Relaxed point defects in HfTcSi2 (Pbam)

Each is one defect in a periodic cell, named by the atoms that it adds and removes. Nearby atoms may have rearranged, and its site needn't be the most stable one. Unless it was free, the lattice is the bulk crystal's, which may come from another functional.

Cu in place of one Hf atom (CuHf23Si48Tc24), relaxed in r2SCAN:
96
Lattice="9.1216 0 7.9984 0 -10.0749 -7.9984 18.2432 -20.1498 -15.9968" pbc="T T T"
Si 19.726 -28.391 -21.194
Si 17.922 -26.359 -20.005
Hf 24.398 -29.721 -17.984
Tc 22.013 -27.845 -18
Hf 16.662 -24.675 -18
Hf 19.846 -25.703 -17.93
Si 26.164 -29.178 -16.001
Hf 24.342 -26.98 -16.009
Si 21.623 -26.256 -15.988
Si 18.567 -24.032 -15.999
Hf 16.705 -21.945 -16.007
Si 14.001 -21.308 -16.002
Tc 22.816 -25.172 -14.074
Tc 18.245 -20.148 -14.05
Tc 26.588 -27.554 -14.029
Tc 19.026 -22.8 -14.008
Hf 15.275 -19.646 -14.024
Tc 12.904 -17.769 -14.001
Si 21.304 -23.372 -13.181
Si 16.74 -21.956 -13.19
Si 10.614 -18.336 -13.185
Si 15.186 -16.911 -13.196
Si 23.891 -24.244 -12.011
Si 23.139 -21.294 -12.011
Si 19.304 -21.129 -12.003
Si 17.158 -19.14 -12.007
Si 13.339 -19.008 -12.002
Si 8.783 -16.264 -12.012
Si 12.648 -16.07 -12.015
Si 21.307 -23.367 -10.817
Si 19.733 -18.339 -10.826
Si 15.176 -16.911 -10.83
Tc 23.583 -22.534 -10.008
Hf 21.197 -20.657 -9.974
Tc 18.233 -20.141 -9.964
Hf 15.27 -19.643 -9.984
Tc 12.907 -17.765 -10.008
Tc 17.448 -17.491 -9.995
Hf 10.715 -15.613 -10.029
Hf 7.524 -14.606 -9.991
Tc 9.892 -12.727 -10.012
Tc 13.684 -15.109 -9.932
Si 17.039 -19.092 -8.007
Si 22.475 -19.004 -8.002
Hf 19.772 -18.351 -8.002
Hf 15.201 -16.903 -8.024
Si 17.91 -16.257 -8.001
Si 12.384 -16.152 -8.008
Si 9.468 -13.966 -8.005
Si 14.878 -14.049 -7.997
Hf 12.14 -13.321 -7.982
Hf 7.58 -11.864 -8.015
Si 4.878 -11.222 -8.001
Si 10.299 -11.122 -8.008
Tc 13.604 -15.166 -6.088
Tc 9.108 -10.069 -6.066
Tc 17.451 -17.487 -6.013
Hf 19.844 -15.616 -6.029
Hf 16.635 -14.6 -6.014
Tc 9.912 -12.729 -6.018
Tc 14.459 -12.475 -6.006
Hf 12.075 -10.586 -6.032
Hf 6.147 -9.581 -6.03
Tc 3.757 -7.628 -6.021
Si 12.168 -13.335 -5.201
Si 7.631 -11.888 -5.193
Si 6.077 -6.852 -5.178
Si 14.726 -14.137 -4.02
Si 18.569 -13.964 -4.019
Si 13.998 -11.237 -4.009
Si 10.18 -11.039 -4.011
Si 8.053 -9.092 -4.009
Si 4.188 -8.927 -4.02
Si 3.631 -6.028 -3.944
Si 12.181 -13.307 -2.826
Si 16.736 -11.882 -2.83
Si 10.617 -8.268 -2.821
Si 6.055 -6.849 -2.814
Tc 14.458 -12.457 -2.002
Hf 12.077 -10.581 -1.982
Tc 8.331 -7.411 -2.004
Tc 0.778 -2.657 -2.009
Tc 9.116 -10.069 -1.948
Tc 4.568 -5.025 -1.922
Si 13.338 -8.922 0
Hf 10.647 -8.269 0.005
Si 8.84 -6.17 -0.003
Si 5.795 -3.978 0.008
Hf 3.025 -3.236 -0.004
Si 1.182 -1.05 -0.009
Hf 7.619 -4.552 1.977
Tc 5.346 -2.39 1.991
Hf 2.953 -0.496 1.961
Cu 10.831 -5.647 2.696
Si 9.559 -3.915 3.979
Si 7.625 -1.809 5.167

Cu in place of one Tc atom (CuHf24Si48Tc23), relaxed in r2SCAN:
96
Lattice="9.1216 0 7.9984 0 -10.0749 -7.9984 18.2432 -20.1498 -15.9968" pbc="T T T"
Si 19.738 -28.386 -21.174
Si 17.91 -26.375 -20.008
Hf 24.408 -29.719 -17.968
Tc 22.01 -27.856 -17.996
Hf 19.843 -25.705 -17.98
Hf 16.646 -24.68 -17.972
Si 26.163 -29.148 -16.005
Hf 24.324 -26.986 -16.017
Si 21.611 -26.248 -16
Si 18.579 -24.024 -15.986
Hf 16.708 -21.958 -16.01
Si 13.994 -21.298 -15.998
Tc 26.604 -27.683 -14.004
Tc 22.804 -25.187 -14.046
Tc 19.004 -22.692 -14.004
Cu 18.243 -20.15 -14.03
Hf 15.293 -19.643 -14.015
Tc 12.902 -17.773 -13.999
Si 21.305 -23.377 -13.19
Si 16.748 -21.989 -13.176
Si 10.616 -18.327 -13.178
Si 15.181 -16.923 -13.19
Si 23.88 -24.185 -11.996
Si 23.112 -21.304 -11.998
Si 13.375 -18.996 -11.998
Si 8.79 -16.236 -12.016
Si 12.606 -16.114 -11.996
Si 19.373 -21.269 -11.947
Si 17.113 -19.031 -11.947
Si 21.313 -23.37 -10.817
Si 19.723 -18.347 -10.821
Si 15.174 -16.93 -10.817
Tc 23.597 -22.522 -9.992
Hf 21.208 -20.65 -9.971
Tc 18.243 -20.15 -9.994
Hf 15.278 -19.649 -9.971
Tc 12.889 -17.777 -9.992
Tc 17.455 -17.469 -9.959
Hf 10.719 -15.62 -9.974
Tc 13.682 -15.112 -9.956
Hf 7.522 -14.595 -9.982
Tc 9.909 -12.756 -9.959
Si 17.06 -19.111 -8.011
Si 22.497 -19 -7.995
Hf 19.775 -18.344 -7.999
Hf 15.222 -16.912 -7.994
Si 12.496 -16.166 -8.003
Si 17.927 -16.242 -7.97
Si 14.869 -14.058 -8.003
Si 9.437 -13.983 -7.97
Hf 12.143 -13.313 -7.994
Hf 7.59 -11.881 -7.999
Si 4.868 -11.225 -7.995
Si 10.304 -11.114 -8.011
Tc 9.122 -10.075 -6.052
Tc 17.447 -17.503 -5.998
Hf 19.845 -15.596 -6.026
Tc 13.682 -15.112 -6.047
Hf 16.637 -14.611 -6.025
Tc 9.918 -12.722 -5.998
Tc 14.482 -12.451 -6.012
Hf 12.077 -10.568 -6.026
Hf 6.166 -9.582 -6.026
Tc 3.761 -7.699 -6.012
Si 12.199 -13.29 -5.184
Si 7.627 -11.897 -5.18
Si 6.044 -6.859 -5.184
Si 14.753 -14.105 -3.999
Si 18.576 -13.925 -4.011
Si 13.979 -11.238 -4.003
Si 10.175 -11.035 -3.986
Si 8.068 -9.114 -3.986
Si 4.265 -8.912 -4.003
Si 3.49 -6.045 -3.999
Si 12.2 -13.302 -2.826
Si 16.764 -11.878 -2.823
Si 10.605 -8.267 -2.815
Si 6.044 -6.848 -2.826
Tc 14.476 -12.443 -1.999
Hf 12.078 -10.581 -1.971
Tc 8.33 -7.394 -2.017
Tc 0.791 -2.681 -2.017
Tc 9.122 -10.075 -1.907
Tc 4.561 -5.037 -1.949
Si 13.371 -8.926 -0.001
Hf 10.656 -8.267 -0.013
Si 8.785 -6.2 0.011
Si 5.754 -3.977 -0.004
Hf 3.041 -3.239 -0.02
Si 1.202 -1.076 -0.008
Hf 10.727 -5.539 1.973
Hf 7.52 -4.554 1.972
Tc 5.341 -2.377 1.997
Hf 2.95 -0.507 1.981
Si 9.453 -3.914 3.981
Si 7.638 -1.808 5.183

Cu in place of one Si atom (CuHf24Si47Tc24), relaxed in r2SCAN:
96
Lattice="9.1216 0 7.9984 0 -10.0749 -7.9984 18.2432 -20.1498 -15.9968" pbc="T T T"
Si 19.748 -28.404 -21.175
Si 17.918 -26.307 -19.996
Hf 24.414 -29.72 -17.985
Tc 22.031 -27.838 -17.993
Hf 19.849 -25.675 -17.976
Hf 16.656 -24.673 -17.964
Si 26.15 -29.153 -15.966
Hf 24.336 -26.976 -15.996
Si 21.61 -26.246 -15.994
Si 18.575 -24.041 -15.975
Hf 16.705 -21.946 -15.984
Si 14.015 -21.306 -16.009
Tc 22.81 -25.185 -14.064
Tc 26.593 -27.551 -13.999
Tc 19.027 -22.811 -13.974
Tc 18.237 -20.138 -14.032
Hf 15.265 -19.653 -13.983
Tc 12.908 -17.772 -13.99
Si 21.316 -23.379 -13.176
Si 16.743 -21.964 -13.173
Si 10.623 -18.399 -13.183
Si 15.187 -16.917 -13.178
Si 23.867 -24.242 -11.998
Si 23.145 -21.287 -11.998
Si 19.303 -21.105 -11.998
Si 13.265 -19.054 -11.998
Si 17.155 -19.132 -11.998
Si 8.756 -16.269 -11.998
Si 12.633 -16.076 -11.998
Si 21.316 -23.379 -10.819
Si 19.748 -18.329 -10.819
Si 15.187 -16.917 -10.817
Tc 23.602 -22.53 -10.008
Hf 21.215 -20.649 -9.968
Tc 18.237 -20.138 -9.963
Hf 15.265 -19.653 -10.012
Tc 12.908 -17.772 -10.005
Tc 17.472 -17.476 -9.996
Hf 10.722 -15.642 -9.994
Hf 7.521 -14.61 -9.97
Tc 9.905 -12.736 -10.021
Tc 13.688 -15.11 -9.931
Si 10.302 -11.147 -8.052
Si 17.028 -19.078 -8.029
Si 22.478 -18.996 -7.999
Hf 19.779 -18.359 -8.008
Hf 15.215 -16.902 -7.999
Si 17.916 -16.263 -7.985
Si 12.489 -16.171 -8.002
Si 9.454 -13.966 -8.02
Si 14.873 -14.049 -7.997
Hf 12.147 -13.313 -8.01
Hf 7.584 -11.871 -8.012
Si 4.894 -11.231 -7.986
Hf 12.072 -10.587 -6.114
Tc 9.114 -10.077 -6.137
Tc 17.468 -17.515 -5.994
Hf 19.843 -15.642 -6.003
Tc 13.677 -15.105 -6.05
Hf 16.643 -14.61 -6.027
Tc 9.897 -12.713 -6.034
Tc 14.456 -12.457 -6.001
Hf 6.171 -9.57 -6.01
Tc 3.788 -7.688 -6.003
Si 12.164 -13.276 -5.183
Si 7.662 -11.866 -5.177
Si 6.065 -6.844 -5.181
Si 14.741 -14.121 -3.999
Si 18.581 -13.999 -3.999
Si 13.927 -11.239 -3.999
Cu 10.233 -11.031 -3.999
Si 8.111 -9.201 -3.999
Si 4.21 -8.927 -3.999
Si 3.503 -6.023 -3.999
Si 12.164 -13.276 -2.816
Si 16.743 -11.889 -2.823
Si 10.623 -8.324 -2.813
Si 6.065 -6.844 -2.818
Tc 14.456 -12.457 -1.998
Tc 8.346 -7.44 -2.004
Tc 0.775 -2.638 -1.964
Hf 12.072 -10.587 -1.884
Tc 9.114 -10.077 -1.861
Tc 4.555 -5.03 -1.949
Si 13.357 -8.922 0.001
Hf 10.657 -8.284 0.009
Si 8.795 -6.188 -0.014
Si 5.752 -3.974 -0.002
Hf 3.025 -3.238 0.012
Si 1.18 -1.073 0.054
Hf 10.727 -5.525 1.979
Hf 7.535 -4.523 1.968
Tc 5.359 -2.38 2.01
Hf 2.972 -0.499 1.969
Si 9.463 -3.835 3.999
Si 7.662 -1.791 5.177
